Relaxed structures: I4/mmm CsAuCl3(112) on F-43m ZnTe(110)

1 cell of CsAuCl3(112) on 3 of ZnTe(110), with [11-1] along [1-1-2]; the film is strained by +1.7% and −0.3% in the plane and −0.4% along its normal. The learned potential PET-MAD placed the film on the substrate, for up to three pairs of terminations. DFT then relaxed up to 6 Å on each side of the interface, with the rest of the substrate held and the rest of the film rigid, and the same atoms of each slab alone.

The interface (12 Au, 36 Cl, 12 Cs, 27 Te and 27 Zn atoms), relaxed in r2SCAN+rVV10:
114
Lattice="4.303 6.0853 0 -8.606 6.0853 0 0 0 56" pbc="T T F"
Te -2.155 4.4 7.554
Te 2.148 4.4 7.554
Te -2.155 10.485 7.554
Zn -4.308 5.62 8.282
Zn -0.005 5.62 8.282
Zn -4.308 11.705 8.282
Zn -2.153 3.059 9.815
Zn 2.15 3.059 9.815
Zn -2.153 9.144 9.815
Te -0.003 1.528 9.92
Te -4.306 7.613 9.92
Te -0.003 7.614 9.92
Te -2.151 4.547 12.023
Te 2.152 4.547 12.023
Te -2.151 10.633 12.023
Zn -4.302 6.075 12.067
Zn 0.001 6.075 12.067
Zn -4.302 12.16 12.067
Te 0 1.521 14.189
Zn -2.151 3.043 14.189
Zn 2.151 3.043 14.189
Te -4.303 7.607 14.189
Te 0 7.607 14.189
Zn -2.151 9.128 14.189
Zn 0 0 16.341
Te -6.454 4.564 16.341
Te -2.151 4.564 16.341
Te 2.151 4.564 16.341
Zn -4.303 6.085 16.341
Zn 0 6.085 16.341
Te 0 1.521 18.492
Zn -2.151 3.043 18.492
Zn 2.151 3.043 18.492
Te -4.303 7.607 18.492
Te 0 7.607 18.492
Zn -2.151 9.128 18.492
Te -6.45 4.571 20.619
Te -2.176 4.56 20.638
Zn 0.001 6.038 20.611
Zn -8.594 6.086 20.637
Te 2.177 4.55 20.669
Zn -4.312 6.114 20.68
Te 0.023 1.595 22.709
Te -0.034 7.58 22.717
Zn -2.189 3.032 22.801
Zn -2.143 9.155 22.789
Te -4.281 7.603 22.854
Zn -6.412 9.142 22.891
Zn -0.205 5.927 24.757
Te 2.179 4.77 24.939
Zn -4.255 5.86 24.852
Zn -8.461 6.185 24.851
Te -2.166 10.588 24.924
Te -2.189 4.288 25.069
Cl -0.77 7.517 26.466
Cl 0.459 1.439 26.637
Cl -4.13 7.125 27.005
Au 2.534 4.175 27.383
Au -2.152 6.156 27.946
Cs -2.287 1.822 28.502
Cs -6.689 5.018 28.569
Cl -0.225 4.998 28.591
Cl -3.367 5.067 29.704
Cl -5.55 10.263 29.669
Cl -1.219 8.178 30.297
Cl 0.74 1.718 30.39
Au -4.531 3.441 31.889
Au -0.242 0.323 31.979
Cl -2.184 1.671 32.003
Cs -0.222 4.896 32.042
Cl -6.906 5.069 32.048
Cs -4.484 7.907 32.032
Cl -3.575 4.736 33.549
Cl 3.136 5.07 33.649
Cl -1.344 7.864 33.975
Cl 1.058 2.123 34.076
Cs -2.291 1.965 35.672
Au 2.011 3.489 35.673
Cs -6.593 5.009 35.673
Cl -0.373 5.159 35.67
Au -2.289 6.528 35.671
Cl -4.207 7.897 35.678
Cl 2.964 4.856 37.27
Cl -3.233 5.19 37.369
Cl 0.893 1.899 37.695
Cl -1.008 8.328 37.796
Au -0.053 0.563 39.391
Cl -1.97 1.932 39.398
Au -4.358 3.609 39.393
Cs -0.053 5.129 39.393
Cl -6.742 5.279 39.39
Cs -4.357 8.171 39.392
Cl -3.405 4.976 40.99
Cl 3.306 5.311 41.089
Cl -1.174 8.104 41.416
Cl 1.228 2.363 41.517
Cs -2.121 2.205 43.112
Au 2.181 3.73 43.114
Cs -6.423 5.249 43.113
Cl -0.203 5.399 43.111
Au -2.119 6.768 43.112
Cl -4.037 8.137 43.118
Cl 3.137 5.093 44.702
Cl -3.07 5.43 44.783
Cl 1.041 2.114 45.358
Cl -0.852 8.54 45.544
Cs 0.063 5.322 46.722
Cs -4.191 8.355 46.721
Au 0.044 0.702 46.944
Cl -1.849 2.109 46.943
Cl -6.605 5.469 46.926
Au -4.121 3.926 46.998
Cl 3.291 5.291 48.406
Cl -3.09 5.391 48.437

The strained slab of I4/mmm CsAuCl3(112) alone (12 Au, 36 Cl and 12 Cs atoms), relaxed in r2SCAN+rVV10:
60
Lattice="4.303 6.0853 0 -8.606 6.0853 0 0 0 35.84" pbc="T T F"
Cl 0.775 1.72 7.05
Cl -1.34 7.86 7.036
Au 1.81 3.184 8.476
Cl -0.47 4.994 8.528
Au -2.37 6.404 8.512
Cl -4.333 7.726 8.526
Cs -2.389 1.771 8.697
Cs -6.731 4.843 8.697
Cl 2.837 4.641 9.946
Cl -3.37 4.992 10.072
Cl 0.721 1.661 10.696
Cl -1.161 8.118 10.747
Au -4.511 3.395 12.332
Cs -0.216 4.898 12.291
Cl -6.91 5.042 12.35
Cs -4.518 7.946 12.293
Au -0.23 0.317 12.352
Cl -2.154 1.681 12.353
Cl -3.574 4.743 13.941
Cl 3.138 5.077 14.041
Cl -1.342 7.871 14.367
Cl 1.06 2.13 14.468
Cs -2.289 1.972 16.064
Au 2.013 3.496 16.065
Cs -6.591 5.016 16.065
Cl -0.371 5.166 16.062
Au -2.288 6.535 16.063
Cl -4.205 7.904 16.07
Cl 2.966 4.863 17.662
Cl -3.232 5.197 17.761
Cl 0.894 1.906 18.087
Cl -1.007 8.335 18.189
Au -0.051 0.57 19.784
Cl -1.969 1.939 19.79
Au -4.357 3.616 19.786
Cs -0.052 5.136 19.785
Cl -6.741 5.286 19.782
Cs -4.356 8.178 19.784
Cl -3.404 4.983 21.382
Cl 3.308 5.317 21.481
Cl -1.172 8.111 21.808
Cl 1.23 2.37 21.909
Cs -2.119 2.212 23.505
Au 2.182 3.737 23.506
Cs -6.421 5.256 23.506
Cl -0.201 5.406 23.503
Au -2.118 6.775 23.504
Cl -4.035 8.144 23.511
Cl 3.138 5.1 25.094
Cl -3.069 5.437 25.175
Cl 1.042 2.121 25.75
Cl -0.85 8.547 25.937
Cs 0.064 5.329 27.114
Cs -4.19 8.362 27.113
Au 0.046 0.709 27.336
Cl -1.847 2.116 27.335
Cl -6.604 5.476 27.318
Au -4.12 3.933 27.39
Cl 3.293 5.298 28.798
Cl -3.089 5.398 28.83
